Relaxed surfaces of Cu2SnSeS2 (Cmc21)

Miller indices refer to the conventional cell with roughly a = 11.8 Å, b = 6.8 Å, c = 6.5 Å. A slab's termination, or an adsorbate's site, needn't be the most stable one. Unless it was free, the lattice is the bulk crystal's, which may come from another functional.

A (100) slab (8 Cu, 8 S, 4 Se and 4 Sn atoms), relaxed in r2SCAN:
24
Lattice="6.4499 0 0 0 6.7297 0 0 0 24.2889" pbc="T T F"
S 5.507 1.151 7.129
S 2.282 5.579 7.129
Cu 3.441 0.649 7.664
Cu 0.216 6.081 7.664
Sn 6.191 2.082 9.233
Sn 2.966 4.648 9.233
Se 2.367 2.097 9.255
Se 5.592 4.633 9.255
Cu 3.189 1.03 11.33
S 5.476 1.057 11.307
S 2.251 5.672 11.307
Cu 6.414 5.699 11.33
S 2.251 2.307 12.982
Cu 6.414 2.335 12.959
Cu 3.189 4.395 12.959
S 5.476 4.422 12.982
Se 5.592 1.268 15.034
Se 2.367 5.462 15.034
Sn 2.966 1.283 15.056
Sn 6.191 5.447 15.056
Cu 0.216 2.716 16.625
Cu 3.441 4.013 16.625
S 2.282 2.214 17.16
S 5.507 4.516 17.16

A (001) slab (8 Cu, 8 S, 4 Se and 4 Sn atoms), relaxed in r2SCAN with the first 12 atoms held:
24
Lattice="6.7196 0 0 -3.3497 5.8252 0 0 0 24.8868" pbc="T T F"
S 4.407 0.126 10.365
S -2.088 3.883 10.365
Se 1.043 1.803 10.486
Sn 2.325 4.019 11.081
Cu 5.427 1.952 11.297
Cu -1.013 5.678 11.297
S 5.457 1.942 13.59
S -1.037 5.699 13.59
Se 2.327 4.022 13.711
Sn 1.045 1.806 14.306
Cu 4.383 0.148 14.522
Cu -2.057 3.873 14.522
S 5.462 1.929 7.218
Se 2.321 4.013 7.188
S -1.051 5.697 7.218
Sn 1.089 1.882 7.789
Cu 4.409 0.083 8.011
Cu -2.126 3.864 8.011
S 4.408 3.776 16.801
S 1.077 5.703 16.801
Se 1.04 1.797 16.914
Cu 5.387 1.83 16.993
Cu -1.099 5.583 16.993
Sn 2.28 3.941 18.181

A (310) slab (16 Cu, 16 S, 8 Se and 8 Sn atoms), relaxed in r2SCAN:
48
Lattice="6.4499 0 0 0 11.6503 0 0 0 25.6727" pbc="T T F"
Sn 2.865 4.09 6.699
Se 5.598 3.997 7.184
S 5.494 7.719 7.279
S 5.514 11.442 7.251
Cu 3.4 11.497 7.837
Cu 3.426 7.688 7.891
Cu 6.417 9.53 8.148
S 2.255 9.607 8.2
Sn 6.222 1.816 8.374
Se 2.382 1.906 8.395
S 2.263 5.878 8.441
Cu 6.433 6.045 8.391
Cu 3.23 5.609 10.46
S 5.518 5.657 10.503
Sn 3.023 9.799 10.525
Se 5.664 9.804 10.572
Cu 3.227 1.921 10.72
S 5.522 1.901 10.724
S 2.289 3.839 11.544
Cu 6.443 3.839 11.514
Cu 0.015 0.124 11.815
S 2.303 0.101 11.782
Se 2.418 7.583 11.82
Sn 6.23 7.576 11.815
Sn 3.005 4.016 13.858
Se 5.643 4.009 13.853
Cu 3.24 11.468 13.857
S 5.528 11.491 13.891
S 5.514 7.753 14.129
Cu 3.218 7.753 14.158
S 2.297 9.691 14.949
Cu 0.002 9.671 14.952
Se 2.439 1.788 15.1
Sn 6.248 1.793 15.148
S 2.293 5.935 15.17
Cu 0.005 5.983 15.213
S 5.488 5.714 17.232
Cu 3.208 5.547 17.281
Se 5.607 9.686 17.278
Sn 2.997 9.776 17.299
S 5.48 1.985 17.473
Cu 3.192 2.062 17.525
Cu 0.175 0.095 17.836
Cu 0.201 3.904 17.782
S 2.289 0.15 18.422
S 2.269 3.873 18.394
Se 2.373 7.595 18.489
Sn 6.09 7.502 18.974

A (110) slab (8 Cu, 8 S, 4 Se and 4 Sn atoms), relaxed in r2SCAN with the first 8 atoms held:
24
Lattice="6.4499 0 0 0 6.7196 0 0 0 24.2744" pbc="T T F"
Cu 3.227 5.407 11.161
S 5.52 5.437 11.171
Se 2.417 1.023 11.309
Sn 6.236 1.025 11.307
Cu 0.002 4.363 12.965
S 2.295 4.386 12.987
S 5.52 2.293 13.239
Cu 3.227 2.316 13.26
S 2.114 1.017 7.206
S 5.376 5.398 7.31
Cu 0.033 0.47 7.793
Cu 3.343 5.997 7.802
Sn 2.971 2.294 9.056
Se 5.627 2.329 9.091
Cu 6.425 4.737 9.141
S 2.261 4.624 9.251
Se 5.658 5.595 14.939
S 2.245 1.189 14.987
Sn 3.065 5.597 14.975
Cu 6.414 1.225 15.084
Cu 3.513 2.374 16.359
S 5.573 2.045 16.987
Se 2.402 4.364 17.101
Sn 6.076 4.437 17.445
